Relaxed structures: Pm-3m MgAu(110) on P42/nmc Nb4O5(100)

2 cells of MgAu(110) on 1 of Nb4O5(100), with [1-10] along [001]; the film is strained by +4.3% and +2.1% in the plane and −1.9% along its normal. The learned potential PET-MAD placed the film on the substrate, for up to three pairs of terminations. DFT then relaxed up to 6 Å on each side of the interface, with the rest of the substrate held and the rest of the film rigid, and the same atoms of each slab alone.

The interface (10 Au, 10 Mg, 16 Nb and 20 O atoms), relaxed in r2SCAN+rVV10:
56
Lattice="4.8001 0 0 0 6.6448 0 0 0 38.4" pbc="T T F"
O 4.723 1.556 7.666
O 4.726 5.09 7.66
Nb 3.835 3.324 7.991
O 2.402 1.931 8.134
O 2.403 4.71 8.138
Nb 3.421 0 8.264
Nb 1.032 1.339 9.482
Nb 1.031 5.304 9.482
O 0.034 3.32 9.608
Nb 3.414 0.003 10.876
O 2.407 1.884 10.959
O 2.407 4.763 10.961
O 0.012 1.435 11.419
O 0.011 5.211 11.418
Nb 3.792 3.323 11.556
O 2.4 0 12.854
Nb 1.415 1.964 12.854
Nb 1.415 4.681 12.854
Nb 3.816 3.322 14.212
O 0 1.418 14.271
O 0 5.227 14.271
O 2.406 1.885 14.745
O 2.391 4.736 14.768
Nb 3.378 6.629 14.798
Nb 1.011 1.347 16.147
O 4.704 3.352 16.237
Nb 1.004 5.321 16.203
Nb 3.412 0.002 17.538
O 2.483 1.931 17.478
O 2.419 4.779 17.691
O 4.783 1.486 18.058
Nb 3.89 3.391 18.145
O 0.049 5.261 18.141
Nb 1.492 1.707 19.287
Nb 1.365 4.354 19.491
O 2.959 0.44 19.619
Mg 3.55 0.377 21.495
Mg 3.615 3.706 21.48
Au 1.091 2.122 21.902
Au 1.078 5.499 21.898
Au 3.57 2.169 23.861
Au 3.539 5.48 23.872
Mg 1.18 3.831 24.042
Mg 1.175 0.516 24.07
Mg 3.615 0.5 26.25
Au 1.214 2.161 26.25
Mg 3.615 3.822 26.25
Au 1.214 5.483 26.25
Mg 1.212 0.502 28.501
Au 3.607 2.159 28.492
Mg 1.212 3.824 28.501
Au 3.607 5.481 28.492
Au 1.207 2.161 30.65
Au 1.207 5.484 30.65
Mg 3.609 0.501 30.761
Mg 3.609 3.823 30.761

The strained slab of Pm-3m MgAu(110) alone (10 Au and 10 Mg atoms), relaxed in r2SCAN+rVV10:
20
Lattice="4.8001 0 0 0 6.6448 0 0 0 22.4" pbc="T T F"
Mg 3.737 0.328 6.689
Mg 3.737 3.65 6.689
Au 1.336 1.988 6.8
Au 1.336 5.311 6.8
Mg 1.339 0.328 8.95
Mg 1.339 3.65 8.95
Au 3.739 1.988 8.956
Au 3.739 5.31 8.956
Mg 3.74 0.327 11.201
Au 1.34 1.988 11.201
Mg 3.74 3.649 11.201
Au 1.34 5.31 11.201
Au 3.732 1.986 13.443
Au 3.732 5.308 13.443
Mg 1.337 0.329 13.451
Mg 1.337 3.651 13.451
Au 1.332 1.988 15.601
Au 1.332 5.311 15.601
Mg 3.735 0.328 15.711
Mg 3.735 3.65 15.711

The interface (10 Au, 10 Mg, 16 Nb and 20 O atoms), relaxed in r2SCAN+rVV10:
56
Lattice="4.8001 0 0 0 6.6448 0 0 0 38.4" pbc="T T F"
O 1.48 6.622 7.308
Nb 1.55 1.698 8.269
Nb 1.548 4.892 8.264
Nb 3.911 3.324 9.356
O 0.017 1.414 9.506
O 0.021 5.229 9.508
Nb 3.358 0 10.148
O 2.476 1.943 10.086
O 2.473 4.702 10.082
O 4.688 3.321 11.333
Nb 0.989 1.362 11.445
Nb 0.989 5.282 11.447
Nb 3.377 0.002 12.783
O 2.398 1.902 12.848
O 2.4 4.745 12.85
O 0 1.418 13.322
O 0 5.227 13.322
Nb 3.816 3.322 13.382
O 2.4 0 14.74
Nb 1.415 1.964 14.74
Nb 1.415 4.681 14.74
Nb 3.797 3.322 16.05
O 4.796 1.427 16.163
O 4.796 5.218 16.163
O 2.399 1.891 16.638
O 2.399 4.753 16.638
Nb 3.388 0 16.721
Nb 0.989 1.329 18.075
O 4.797 3.322 18.079
Nb 0.989 5.315 18.075
Nb 3.408 0 19.393
O 2.426 1.93 19.362
O 2.427 4.714 19.362
Nb 3.697 3.322 19.708
O 0.017 1.489 19.97
O 0.017 5.155 19.97
Mg 0.764 1.646 21.828
Mg 0.764 4.998 21.829
Au 3.011 -0.001 22.304
Au 3.133 3.322 22.356
Au 0.653 0 24.189
Au 0.767 3.322 24.2
Mg 3.119 1.648 24.456
Mg 3.118 4.996 24.457
Au 3.107 0 26.627
Mg 0.707 1.661 26.627
Au 3.107 3.322 26.627
Mg 0.707 4.983 26.627
Mg 3.103 1.663 28.878
Au 0.699 3.32 28.869
Mg 3.103 4.985 28.878
Au 0.699 6.643 28.869
Au 3.099 0 31.028
Au 3.099 3.322 31.028
Mg 0.701 1.662 31.138
Mg 0.701 4.984 31.138

The interface (10 Au, 10 Mg, 16 Nb and 20 O atoms), relaxed in r2SCAN+rVV10:
56
Lattice="4.8001 0 0 0 6.6448 0 0 0 38.4" pbc="T T F"
O 2.177 1.612 7.168
O 2.191 5.024 7.181
Nb 3.131 0.002 7.462
Nb 1.038 1.439 8.762
O 0.215 3.322 8.761
Nb 1.039 5.188 8.763
Nb 3.4 0.005 10.122
O 2.393 1.901 10.18
O 2.397 4.748 10.181
O 4.785 1.419 10.707
Nb 3.862 3.323 10.72
O 4.784 5.228 10.706
Nb 1.419 1.958 12.092
Nb 1.419 4.686 12.092
O 2.395 6.644 12.089
Nb 3.816 3.322 13.443
O 0 1.418 13.502
O 0 5.227 13.502
Nb 3.385 0 14.049
O 2.4 1.905 13.989
O 2.4 4.74 13.989
Nb 0.983 1.361 15.4
O 0.007 3.322 15.421
Nb 0.983 5.285 15.4
Nb 3.362 0 16.771
O 2.41 1.893 16.797
O 2.41 4.753 16.797
O 0.011 1.426 17.307
O 0.011 5.219 17.305
Nb 3.798 3.323 17.385
O 2.195 0 18.72
Nb 1.381 1.885 18.729
Nb 1.384 4.755 18.726
Nb 3.956 3.327 20.014
O 0.113 1.607 20.234
O 0.115 5.042 20.232
Mg 0.365 1.572 22.206
Mg 0.362 5.085 22.204
Au 2.556 3.332 22.372
Au 2.74 0.004 22.512
Au 0.373 3.329 24.446
Au 0.331 0.006 24.517
Mg 2.771 1.693 24.581
Mg 2.771 4.965 24.583
Au 2.811 0.006 26.796
Mg 0.411 1.667 26.796
Au 2.811 3.329 26.796
Mg 0.411 4.99 26.796
Au 0.403 0.004 29.038
Mg 2.808 1.669 29.047
Au 0.403 3.327 29.038
Mg 2.808 4.992 29.047
Au 2.803 0.006 31.197
Au 2.803 3.329 31.197
Mg 0.406 1.669 31.307
Mg 0.406 4.991 31.307
